Relaxed structures from a DFT study of these cases:
- an N vacancy with added S near the interface of Si3N4 on Si(001)
- an N vacancy near the interface of Si3N4 on Si(001)

They can include metastable forms and reference structures, such as a clean host or a free molecule. Learned potentials proposed many of the starting structures, and made any amorphous part.

A periodic cell (H18N71Si163, charge -1), relaxed in r2SCAN:
252
Lattice="11.5491 0 0 0 11.5491 0 0.5542 0.4135 28.1478" pbc="T T T"
N 6.843 3.523 0.019
Si 6.549 8.94 0.041
N 11.383 5.015 0.076
N 6.547 10.628 0.12
H 0.092 5.979 0.248
N 4.021 3.924 0.455
N 4.15 0.219 0.57
Si 9.707 0.448 0.787
Si 9.91 4.553 0.978
Si 9.708 8.454 0.969
Si 2.464 3.453 1.138
Si 5.625 3.794 1.207
Si 2.542 11.515 1.238
Si 2.815 7.724 1.332
Si 5.64 11.412 1.408
Si 5.208 7.831 1.552
Si 9.967 2.364 2.21
Si 2.127 5.664 2.348
Si 9.771 6.385 2.377
Si 5.884 5.804 2.507
Si 9.634 10.2 2.475
Si 5.99 1.918 2.573
Si 2.169 9.638 2.58
Si 2.269 1.806 2.705
Si 5.721 9.68 2.929
Si 8.039 2.168 3.718
Si 0.19 6.064 3.704
Si 0.205 2.157 3.785
Si 7.876 6.053 3.772
Si 0.105 9.889 3.766
Si 3.972 5.778 3.895
Si 7.832 9.855 3.949
Si 4.151 1.945 4.057
Si 3.848 9.743 4.223
Si 0.202 4.117 5.113
Si 7.947 4.084 5.117
Si 0.182 7.936 5.146
Si 0.178 0.234 5.189
Si 7.907 0.279 5.219
Si 7.867 7.896 5.239
Si 4.07 3.941 5.316
Si 3.966 7.712 5.326
Si 4.017 0.134 5.491
Si 9.849 4.068 6.516
Si 9.826 0.193 6.593
Si 2.083 4.048 6.574
Si 6.052 4.052 6.576
Si 2.039 7.863 6.622
Si 5.952 7.86 6.605
Si 9.825 7.873 6.554
Si 2.027 0.22 6.686
Si 6.029 0.205 6.676
Si 9.843 2.159 7.915
Si 9.845 5.96 7.932
Si 9.831 9.789 7.948
Si 2.065 2.166 7.993
Si 6.011 2.157 7.983
Si 2.087 5.952 7.975
Si 6.019 5.963 7.974
Si 2.088 9.792 7.977
Si 5.998 9.786 7.975
Si 4.044 2.17 9.294
Si 7.948 2.159 9.318
Si 0.185 5.953 9.343
Si 4.059 5.975 9.29
Si 7.947 5.984 9.336
Si 4.045 9.809 9.304
Si 7.915 9.783 9.338
Si 11.713 2.163 9.355
Si 0.19 9.778 9.355
Si 4.051 0.213 10.611
Si 7.955 0.208 10.635
Si 11.751 0.197 10.649
Si 4.033 4.082 10.68
Si 7.913 4.075 10.706
Si 11.734 4.079 10.74
Si 0.213 7.851 10.743
Si 4.075 7.88 10.685
Si 7.965 7.886 10.749
Si 6 0.238 11.928
Si 2.142 0.239 11.978
Si 9.859 0.19 12.031
Si 5.954 4.068 12.041
Si 2.137 4.074 12.079
Si 9.813 4.093 12.088
Si 2.168 7.845 12.085
Si 6.001 7.85 12.068
Si 9.882 7.941 12.171
Si 5.913 2.118 13.349
Si 9.901 2.124 13.338
Si 2.196 9.851 13.3
Si 6.159 9.87 13.259
Si 2.074 2.136 13.384
Si 2.145 5.941 13.544
Si 5.902 5.927 13.508
Si 9.771 5.993 13.505
Si 10.038 9.915 13.537
Si 4.208 9.94 14.478
Si 7.908 2.047 14.556
Si 8.017 9.816 14.734
Si 11.747 1.865 14.76
Si 3.99 2.135 14.764
Si 11.704 5.979 14.838
Si 7.806 5.906 14.881
Si 0.513 9.983 14.94
Si 4.043 5.893 15.042
Si 11.571 3.906 15.923
Si 4.162 8.152 15.915
Si 8.011 0.238 16.024
Si 4.001 11.699 16.011
Si 7.778 3.814 16.055
Si 7.805 7.905 16.145
Si 11.854 7.932 16.15
Si 3.934 3.794 16.506
Si 1.763 11.155 16.797
H 9.706 9.818 17.118
Si 9.696 3.331 17.274
Si 9.794 8.323 17.278
Si 2.349 8.425 17.312
Si 6.032 11.68 17.37
Si 1.627 3.526 17.526
Si 5.905 8.5 17.451
Si 9.729 0.935 17.583
Si 6.101 3.223 17.637
Si 0.572 1.282 17.802
N 2.018 9.976 18.095
N 6.058 10.111 18.164
N 6.217 1.542 18.447
N 2.759 7.272 18.522
N 5.641 7.336 18.725
H 6.395 6.664 18.835
N 9.729 4.137 18.868
H 11.566 7.181 18.886
H 6.794 10.066 18.883
N 6.594 4.316 18.958
N 1.257 4.54 18.967
N 3.981 5.04 19.448
Si 4.174 6.764 19.392
Si 1.341 7.281 19.521
N 11.059 9.939 19.491
Si 9.792 8.704 19.594
Si 9.808 11.177 19.632
Si 8.173 4.082 19.688
Si 1.223 10.119 19.671
Si 11.259 4.221 19.753
N 8.634 9.986 20.108
Si 0.431 1.151 20.21
Si 6.384 1.661 20.207
Si 5.322 4.247 20.2
Si 2.421 4.88 20.257
N 1.65 8.718 20.471
N 7.776 2.623 20.631
N 11.858 2.812 20.606
N 5.059 2.653 20.703
N 1.713 6.322 20.839
N 1.586 11.476 20.771
N 10.445 0.594 20.864
H 3.982 10.201 20.87
N 9.281 7.725 20.978
N 8.342 5.048 21.118
H 6.066 8.591 21.089
H 9.87 1.379 21.17
N 4.137 7.133 21.168
N 10.925 5.036 21.28
N 5.977 0.519 21.5
Si 2.562 7.726 21.498
H 6.472 5.735 21.614
Si 8.301 9.144 21.603
N 5.734 5.043 21.682
Si 9.577 6.127 21.686
N 3.033 4.333 21.805
N 6.575 9.147 21.775
N 3.968 10.355 21.88
Si 11.194 3.462 22.035
Si 8.229 3.59 22.018
Si 4.853 1.743 22.152
Si 4.237 5.668 22.202
Si 2.62 11.423 22.21
Si 5.678 10.531 22.291
N 3.141 1.525 22.371
N 9.719 2.801 22.422
H 11.561 8.753 22.469
Si 2.472 3.058 22.826
H 10.966 11.546 22.803
N 11.285 7.96 23.038
N 2.391 8.072 23.091
N 0.78 2.988 23.191
N 8.933 9.508 23.23
N 9.275 6.396 23.426
N 7.926 3.796 23.742
N 5.414 2.002 23.809
Si 9.8 8.065 23.828
N 2.077 10.812 23.806
N 10.868 11.492 23.823
N 8.195 0.923 23.859
Si 9.049 2.409 23.932
N 4.184 5.923 23.907
Si 1.087 7.41 23.905
N 6.028 10.796 24.002
N 1.331 5.765 24.07
H 4.417 7.904 24.234
Si 9.207 11.056 24.173
Si 2.647 9.224 24.308
Si 6.561 0.854 24.439
N 3.049 3.498 24.363
H 0.561 5.257 24.492
Si 8.364 5.317 24.485
Si 2.794 5.174 24.731
N 4.279 8.798 24.696
Si 11.95 2.712 24.827
Si 0.779 11.511 24.768
N 7.014 6.291 24.884
Si 5.466 5.622 25.006
N 10.241 2.493 25.084
Si 4.439 2.772 25.055
N 1.388 8.398 25.314
Si 5.535 9.748 25.287
N 1.266 1.462 25.53
N 10.084 8.377 25.554
N 5.211 4.118 25.776
N 11.929 4.06 25.886
N 8.791 10.817 25.854
N 9.101 4.883 26.015
N 11.892 10.683 26.148
N 6.559 0.991 26.184
Si 10.289 3.716 26.249
N 3.904 1.711 26.307
N 6.964 8.823 26.286
Si 11.655 9.007 26.258
Si 6.74 7.06 26.442
Si 8.806 9.205 26.353
N 2.789 5.314 26.472
N 4.732 10.56 26.525
N 5.165 6.5 26.562
Si 2.285 1.698 26.933
Si 5.02 0.619 26.996
H 4.013 10.026 26.994
Si 7.99 11.923 27.025
Si 1.395 4.553 27.146
Si 4.418 5.042 27.058
H 10.249 3.261 27.637
Si 8.568 5.078 27.682
N 7.764 6.571 27.688
Si 11.991 11.053 27.822
N 9.025 1.316 27.891
N 2.038 3.165 27.933
H 2.988 8.322 28.049
N 11.596 9.222 28.028
N 2.028 11.868 27.997
H 7.736 2.968 28.113
H 8.355 7.304 28.071
N 8.831 8.985 28.064

A periodic cell (H18N71Si163, charge -1), relaxed in r2SCAN:
252
Lattice="11.5491 0 0 0 11.5491 0 0.5542 0.4135 28.1478" pbc="T T T"
N 6.825 3.501 0.047
Si 6.558 8.926 0.036
N 11.376 5.008 0.076
N 6.57 10.613 0.134
H 0.056 5.983 0.227
N 4.014 3.942 0.458
N 4.161 0.21 0.562
Si 9.709 0.437 0.802
Si 9.911 4.528 0.983
Si 9.713 8.437 0.981
Si 2.456 3.47 1.135
Si 5.606 3.792 1.223
Si 2.557 11.522 1.238
Si 2.806 7.735 1.326
Si 5.648 11.403 1.405
Si 5.2 7.833 1.548
Si 9.958 2.355 2.223
Si 2.11 5.676 2.339
Si 9.759 6.37 2.376
Si 5.869 5.808 2.51
Si 9.618 10.192 2.481
Si 5.975 1.913 2.582
Si 2.161 9.648 2.58
Si 2.264 1.816 2.699
Si 5.708 9.678 2.931
Si 8.022 2.173 3.725
Si 0.175 6.069 3.7
Si 0.198 2.158 3.787
Si 7.86 6.058 3.771
Si 0.092 9.9 3.763
Si 3.951 5.788 3.888
Si 7.815 9.859 3.956
Si 4.134 1.945 4.061
Si 3.835 9.751 4.224
Si 0.18 4.125 5.105
Si 7.921 4.094 5.117
Si 0.161 7.945 5.136
Si 0.161 0.241 5.193
Si 7.885 0.285 5.226
Si 7.845 7.899 5.242
Si 4.04 3.948 5.304
Si 3.942 7.718 5.322
Si 3.997 0.14 5.499
Si 9.826 4.087 6.51
Si 9.806 7.889 6.548
Si 9.805 0.209 6.597
Si 2.056 4.06 6.564
Si 6.014 4.062 6.563
Si 2.013 7.876 6.613
Si 5.925 7.865 6.602
Si 2.005 0.229 6.691
Si 6.008 0.215 6.687
Si 9.812 2.184 7.911
Si 9.816 5.981 7.928
Si 9.807 9.802 7.946
Si 2.034 2.186 7.986
Si 5.976 2.18 7.981
Si 2.05 5.965 7.96
Si 5.965 5.964 7.965
Si 2.061 9.798 7.976
Si 5.971 9.787 7.976
Si 4.005 2.199 9.291
Si 7.914 2.196 9.312
Si 11.683 2.193 9.35
Si 4.003 6.003 9.289
Si 7.896 5.994 9.304
Si 11.708 5.976 9.338
Si 4.015 9.818 9.303
Si 7.891 9.783 9.335
Si 11.712 9.789 9.354
Si 4.012 0.233 10.589
Si 7.899 0.232 10.595
Si 11.714 0.223 10.629
Si 3.997 4.116 10.679
Si 7.895 4.119 10.708
Si 11.715 4.108 10.742
Si 4.013 7.898 10.701
Si 7.894 7.865 10.732
Si 11.727 7.864 10.748
Si 5.953 0.28 11.901
Si 9.799 0.179 11.972
Si 2.104 0.259 11.959
Si 5.926 4.151 12.023
Si 2.109 4.133 12.097
Si 9.804 4.134 12.099
Si 9.808 7.847 12.124
Si 2.114 7.892 12.125
Si 5.939 7.887 12.074
Si 6.006 9.926 13.246
Si 9.809 2.12 13.27
Si 5.896 2.192 13.28
Si 2.066 9.919 13.339
Si 2.138 2.16 13.357
Si 9.82 9.828 13.375
Si 5.9 5.984 13.536
Si 2.143 5.99 13.598
Si 9.829 5.982 13.61
Si 7.85 2.089 14.522
Si 4.076 10.058 14.52
Si 11.719 2.08 14.613
Si 7.872 9.82 14.677
Si 4.049 2.283 14.752
Si 11.72 9.862 14.764
Si 7.818 5.93 14.909
Si 11.792 6.008 15.018
Si 4.049 6.017 15.083
Si 7.855 0.252 15.933
Si 4.048 0.334 16.016
Si 4.126 8.295 15.967
Si 11.624 0.267 16.096
Si 7.851 3.821 16.059
Si 11.739 3.854 16.115
Si 7.784 7.955 16.134
Si 0.323 8.066 16.295
Si 4.025 3.931 16.52
Si 2.091 0.419 17.308
Si 9.767 3.219 17.26
Si 9.761 8.222 17.325
Si 9.642 0.762 17.361
H 9.681 9.732 17.425
Si 6.007 11.769 17.351
Si 5.907 8.581 17.461
Si 2.439 8.834 17.455
Si 1.926 3.286 17.635
Si 6.154 3.303 17.639
N 6.079 10.203 18.15
H 0.429 6.613 18.27
N 2.352 10.451 18.272
N 6.215 1.621 18.43
N 2.719 7.588 18.577
N 5.609 7.459 18.756
H 6.824 10.167 18.85
N 9.73 4.015 18.854
H 6.337 6.758 18.866
N 1.336 4.26 19.029
N 6.622 4.374 18.979
N 11.562 11.245 19.257
N 3.951 5.186 19.414
Si 4.088 6.936 19.383
Si 0.978 7.476 19.408
Si 9.852 11.179 19.528
Si 10.079 8.179 19.648
Si 11.271 4.028 19.727
Si 8.191 4.051 19.714
Si 1.437 10.441 19.77
N 9.211 9.685 20.056
Si 6.365 1.736 20.19
Si 5.3 4.383 20.184
Si 2.372 5.01 20.221
N 1.487 8.914 20.438
N 11.7 2.552 20.544
Si 11.69 0.858 20.576
N 7.799 2.583 20.621
N 5.087 2.777 20.723
N 1.558 6.456 20.676
H 6.282 8.876 20.775
N 10.064 0.461 21.027
N 9.232 7.5 21.046
H 3.942 10.186 20.975
N 1.573 11.566 21.121
N 8.366 4.949 21.176
N 10.965 4.883 21.248
N 4.004 7.253 21.151
H 9.477 1.183 21.417
Si 2.397 7.825 21.387
N 5.992 0.614 21.49
Si 8.49 9.068 21.537
N 6.759 9.349 21.545
N 5.688 5.214 21.65
H 6.448 5.882 21.612
N 2.977 4.479 21.788
Si 9.617 5.977 21.757
Si 11.19 3.323 21.995
Si 8.241 3.499 22.047
N 4.038 10.433 21.96
Si 4.916 1.842 22.174
Si 4.182 5.817 22.183
Si 5.77 10.602 22.242
N 3.232 1.631 22.426
Si 2.729 11.525 22.388
N 9.724 2.738 22.484
H 11.515 8.726 22.471
Si 2.502 3.149 22.802
H 11.035 11.365 22.857
N 11.273 7.917 23.033
N 2.34 8.148 23.022
N 0.811 2.958 23.157
N 8.97 9.43 23.232
N 9.35 6.277 23.5
N 5.468 2.02 23.841
N 7.921 3.73 23.777
N 8.23 0.879 23.889
N 4.185 5.986 23.913
Si 1.098 7.434 23.887
Si 9.813 7.985 23.858
N 2.177 10.869 23.935
N 10.912 11.415 23.866
Si 9.067 2.369 23.989
N 6.082 10.785 23.978
N 1.355 5.793 24.058
H 4.426 7.886 24.23
Si 9.234 10.995 24.178
Si 2.673 9.232 24.289
N 3.07 3.549 24.355
H 0.568 5.279 24.436
Si 6.595 0.844 24.454
Si 8.372 5.242 24.523
Si 2.807 5.218 24.738
N 4.296 8.79 24.678
Si 11.983 2.723 24.807
Si 0.813 11.51 24.828
N 7.042 6.266 24.893
Si 5.471 5.644 24.998
N 10.285 2.459 25.109
Si 4.451 2.792 25.055
N 1.408 8.412 25.301
Si 5.553 9.743 25.258
N 1.279 1.48 25.55
N 10.111 8.341 25.579
N 5.21 4.144 25.778
N 11.947 4.08 25.857
N 8.815 10.782 25.866
N 9.091 4.801 26.058
N 6.582 0.974 26.195
N 11.905 10.679 26.195
N 3.92 1.724 26.309
Si 10.329 3.681 26.274
N 6.987 8.805 26.29
Si 11.68 8.998 26.272
Si 6.764 7.045 26.448
Si 8.83 9.174 26.366
N 2.793 5.346 26.482
N 4.761 10.559 26.504
N 5.179 6.519 26.564
Si 2.299 1.711 26.941
H 4.013 10.032 26.936
Si 5.032 0.617 26.985
Si 8.011 11.899 27.029
Si 1.399 4.568 27.133
Si 4.422 5.066 27.059
H 10.37 3.245 27.67
Si 8.561 5.038 27.706
N 7.779 6.544 27.699
N 9.045 1.306 27.885
N 2.042 3.182 27.928
Si 12.01 11.042 27.86
H 2.982 8.338 28.044
N 2.041 11.88 28.006
H 7.708 2.944 28.134
H 8.37 7.274 28.088
N 8.839 8.96 28.078
N 11.614 9.201 28.054

A periodic cell (H18N71Si163, charge +1), relaxed in HSE06:
252
Lattice="11.5491 0 0 0 11.5491 0 0.5542 0.4135 28.1478" pbc="T T T"
N 6.866 3.514 0.036
Si 6.563 8.927 0.038
N 11.413 4.984 0.088
N 6.556 10.616 0.124
H 0.091 5.96 0.23
N 4.044 3.929 0.469
N 4.16 0.205 0.574
Si 9.712 0.436 0.805
Si 9.934 4.526 0.975
Si 9.715 8.452 0.975
Si 2.487 3.452 1.141
Si 5.645 3.792 1.217
Si 2.553 11.511 1.239
Si 2.817 7.722 1.348
Si 5.647 11.398 1.413
Si 5.21 7.825 1.558
Si 9.964 2.354 2.219
Si 2.125 5.657 2.344
Si 9.772 6.37 2.366
Si 5.886 5.801 2.513
Si 9.626 10.195 2.486
Si 5.988 1.909 2.578
Si 2.166 9.639 2.588
Si 2.266 1.803 2.704
Si 5.715 9.671 2.937
Si 8.031 2.167 3.725
Si 0.182 6.058 3.699
Si 0.198 2.155 3.788
Si 7.874 6.054 3.771
Si 0.096 9.89 3.77
Si 3.963 5.778 3.887
Si 7.821 9.855 3.959
Si 4.142 1.941 4.056
Si 3.839 9.745 4.228
Si 0.172 4.119 5.112
Si 7.921 4.088 5.118
Si 0.158 7.933 5.141
Si 0.156 0.235 5.191
Si 7.886 0.283 5.224
Si 7.847 7.893 5.242
Si 4.038 3.939 5.304
Si 3.943 7.708 5.319
Si 3.996 0.137 5.495
Si 9.816 4.079 6.521
Si 9.801 0.202 6.597
Si 2.052 4.051 6.564
Si 6.011 4.052 6.562
Si 2.012 7.865 6.611
Si 5.923 7.857 6.6
Si 9.8 7.878 6.556
Si 2.001 0.224 6.685
Si 6.004 0.21 6.68
Si 9.797 2.172 7.916
Si 9.794 5.973 7.944
Si 9.794 9.797 7.945
Si 2.023 2.175 7.984
Si 5.964 2.169 7.979
Si 2.039 5.955 7.961
Si 5.955 5.954 7.963
Si 2.053 9.792 7.968
Si 5.959 9.784 7.966
Si 3.992 2.182 9.29
Si 7.893 2.178 9.315
Si 11.67 2.18 9.347
Si 3.993 5.99 9.287
Si 7.868 5.982 9.326
Si 11.695 5.966 9.34
Si 4.005 9.811 9.296
Si 7.87 9.787 9.33
Si 11.702 9.783 9.344
Si 3.999 0.218 10.594
Si 7.872 0.222 10.614
Si 11.698 0.21 10.626
Si 3.982 4.1 10.674
Si 7.861 4.087 10.718
Si 11.694 4.092 10.738
Si 3.996 7.892 10.691
Si 7.846 7.881 10.728
Si 11.706 7.862 10.739
Si 5.923 0.263 11.93
Si 2.086 0.242 11.957
Si 5.891 4.111 12.043
Si 9.785 11.713 11.974
Si 2.091 4.119 12.085
Si 9.778 4.099 12.091
Si 2.098 7.899 12.11
Si 5.895 7.91 12.093
Si 9.768 7.855 12.089
Si 2.132 2.147 13.348
Si 9.799 2.093 13.288
Si 5.851 2.157 13.334
Si 5.927 9.937 13.317
Si 9.771 9.811 13.372
Si 2.045 9.912 13.351
Si 5.894 5.977 13.505
Si 9.746 5.981 13.543
Si 2.119 5.989 13.56
Si 7.834 2.038 14.531
Si 11.737 2.045 14.616
Si 3.987 10.13 14.631
Si 7.833 9.78 14.69
Si 11.684 9.847 14.741
Si 3.981 2.23 14.821
Si 7.787 5.896 14.912
Si 11.707 6.039 14.893
Si 4.042 6.058 15.016
Si 7.798 11.753 15.944
Si 11.61 3.915 15.996
Si 4.1 8.289 15.978
Si 7.858 3.774 16.054
Si 11.601 11.779 16.092
Si 7.744 7.907 16.153
Si 11.81 8.019 16.238
Si 3.889 0.372 16.256
Si 4.125 3.998 16.447
H 9.593 9.817 17.169
Si 9.634 0.689 17.323
Si 9.772 3.162 17.275
Si 9.72 8.321 17.309
Si 1.905 4.087 17.383
Si 2.329 8.637 17.41
Si 5.967 11.733 17.4
Si 5.879 8.563 17.476
Si 1.829 11.778 17.633
Si 6.202 3.243 17.657
N 6.048 10.164 18.187
N 2.083 10.159 18.301
N 6.263 1.586 18.454
N 2.732 7.369 18.546
N 5.614 7.388 18.729
N 9.795 4.002 18.846
H 6.373 6.725 18.841
N 1.35 4.535 18.927
H 11.57 7.138 18.909
H 6.791 10.129 18.894
N 6.66 4.342 18.959
N 4.022 5.071 19.433
Si 4.161 6.813 19.413
Si 9.883 11.103 19.443
N 11.111 9.859 19.46
Si 1.337 7.288 19.569
Si 9.814 8.666 19.62
Si 8.233 4.059 19.68
Si 11.318 4.185 19.712
Si 1.227 10.088 19.828
Si 0.673 1.168 20.098
N 8.714 9.998 20.109
Si 6.425 1.683 20.222
Si 5.382 4.283 20.203
Si 2.5 4.869 20.293
N 10.571 0.745 20.408
N 0.507 2.823 20.537
N 7.84 2.609 20.606
N 1.607 8.669 20.58
H 9.979 1.527 20.668
N 5.121 2.69 20.72
N 1.744 6.283 20.84
H 4.017 10.236 20.894
N 1.581 11.448 20.89
N 9.322 7.713 20.994
H 6.138 8.648 21.046
N 8.424 5.022 21.095
N 10.982 4.986 21.229
N 4.147 7.138 21.183
N 6.013 0.537 21.496
H 6.543 5.778 21.602
Si 2.573 7.682 21.557
Si 8.36 9.162 21.615
N 5.8 5.096 21.66
Si 9.637 6.108 21.694
N 3.122 4.33 21.813
N 6.636 9.182 21.755
N 4.017 10.368 21.905
Si 11.285 3.41 21.988
Si 8.333 3.559 21.993
Si 4.912 1.758 22.168
Si 4.305 5.68 22.219
Si 5.728 10.546 22.303
Si 2.683 11.425 22.284
N 3.201 1.53 22.366
N 9.813 2.729 22.356
H 11.616 8.721 22.511
Si 2.541 3.059 22.836
H 11.044 11.501 22.813
N 11.327 7.92 23.057
N 2.428 8.049 23.139
N 0.852 2.982 23.166
N 8.989 9.497 23.232
N 9.32 6.372 23.422
N 8.034 3.766 23.695
N 5.464 2 23.82
Si 9.839 8.045 23.84
N 2.123 10.803 23.845
N 10.909 11.48 23.822
N 8.246 0.907 23.858
Si 9.139 2.369 23.891
N 4.239 5.909 23.916
Si 1.121 7.394 23.957
N 6.078 10.791 24.008
N 1.386 5.751 24.087
Si 9.246 11.04 24.188
H 4.452 7.896 24.261
Si 2.684 9.213 24.349
N 3.095 3.488 24.375
Si 6.612 0.849 24.453
H 0.629 5.234 24.524
Si 8.417 5.282 24.483
Si 2.849 5.165 24.748
N 4.319 8.796 24.709
Si 12.02 2.718 24.811
Si 0.812 11.509 24.791
N 7.066 6.252 24.887
N 10.316 2.49 25.046
Si 5.514 5.603 25.022
Si 4.483 2.755 25.074
N 1.411 8.403 25.344
Si 5.581 9.74 25.297
N 1.313 1.46 25.524
N 10.109 8.373 25.559
N 5.242 4.106 25.79
N 11.976 4.057 25.875
N 8.814 10.805 25.858
N 9.134 4.839 26.012
N 6.591 0.98 26.19
Si 10.339 3.687 26.241
N 11.899 10.691 26.162
N 3.94 1.691 26.312
N 6.995 8.807 26.282
Si 11.668 9.016 26.275
Si 6.79 7.04 26.442
Si 8.828 9.196 26.36
N 2.829 5.312 26.482
N 4.774 10.546 26.532
N 5.213 6.483 26.56
Si 2.321 1.689 26.939
Si 5.054 0.601 27.006
H 4.064 10.003 27.003
Si 8.013 11.91 27.038
Si 1.432 4.542 27.149
Si 4.453 5.035 27.07
H 10.309 3.213 27.626
Si 8.597 5.05 27.678
N 7.814 6.556 27.685
Si 12.002 11.056 27.839
N 9.046 1.303 27.897
N 2.079 3.158 27.93
N 11.602 9.232 28.038
N 2.04 11.866 28
H 7.751 2.959 28.131
H 8.4 7.288 28.071
H 2.995 8.325 28.066
N 8.844 8.977 28.067
